Relaxed crystal structures

SnAs (F-43m), relaxed in r2SCAN+rVV10:
{"group": "F-43m", "cell": {"a": 6.349}, "sites": [["Sn", "4a", 0, 0, 0], ["As", "4c", 0.25, 0.25, 0.25]]}

ZnSn2As3 (Imm2), relaxed in r2SCAN+rVV10:
{"group": "Imm2", "cell": {"a": 4.657, "b": 12.342, "c": 5.516}, "sites": [["Zn", "2a", 0, 0, 0], ["Sn", "4d", 0, 0.3362, 0.0077], ["As", "2b", 0, 0.5, 0.3149], ["As", "4d", 0, 0.1589, 0.2744]]}

CaSn3As4 (Pm-3m), relaxed in r2SCAN+rVV10:
{"group": "Pm-3m", "cell": {"a": 5.756}, "sites": [["Ca", "1a", 0, 0, 0], ["Sn", "3c", 0, 0.5, 0.5], ["As", "1b", 0.5, 0.5, 0.5], ["As", "3d", 0.5, 0, 0]]}

CaSn3As4 (R-3m), relaxed in r2SCAN+rVV10:
{"group": "R-3m", "cell": {"a": 4.049, "c": 40.285}, "sites": [["Ca", "3a", 0, 0, 0], ["Sn", "3b", 0, 0, 0.5], ["Sn", "6c", 0, 0, 0.2503], ["As", "6c", 0, 0, 0.3798], ["As", "6c", 0, 0, 0.128]]}

Sn3As4 (R-3m), relaxed in r2SCAN+rVV10:
{"group": "R-3m", "cell": {"a": 4.065, "c": 34.764}, "sites": [["Sn", "3a", 0, 0, 0], ["Sn", "6c", 0, 0, 0.4266], ["As", "6c", 0, 0, 0.2829], ["As", "6c", 0, 0, 0.1492]]}

CuSn3As4 (P-43m), relaxed in r2SCAN+rVV10:
{"group": "P-43m", "cell": {"a": 5.985}, "sites": [["Cu", "1a", 0, 0, 0], ["Sn", "3c", 0, 0.5, 0.5], ["As", "4e", 0.2296, 0.2296, 0.2296]]}

Sn2SbAs (R-3m), relaxed in r2SCAN+rVV10:
{"group": "R-3m", "cell": {"a": 4.181, "c": 20.545}, "sites": [["As", "3a", 0, 0, 0], ["Sb", "3b", 0, 0, 0.5], ["Sn", "6c", 0, 0, 0.2553]]}

SnAs (I4mm), relaxed in r2SCAN+rVV10:
{"group": "I4mm", "cell": {"a": 3.956, "c": 6.274}, "sites": [["Sn", "2a", 0, 0, 0], ["As", "2a", 0, 0, 0.4295]]}

SrSn3As4 (R-3m), relaxed in r2SCAN+rVV10:
{"group": "R-3m", "cell": {"a": 4.087, "c": 41.147}, "sites": [["Sr", "3a", 0, 0, 0], ["Sn", "3b", 0, 0, 0.5], ["Sn", "6c", 0, 0, 0.2484], ["As", "6c", 0, 0, 0.383], ["As", "6c", 0, 0, 0.1291]]}

SnAs (Pm-3m), relaxed in r2SCAN+rVV10:
{"group": "Pm-3m", "cell": {"a": 3.545}, "sites": [["Sn", "1a", 0, 0, 0], ["As", "1b", 0.5, 0.5, 0.5]]}
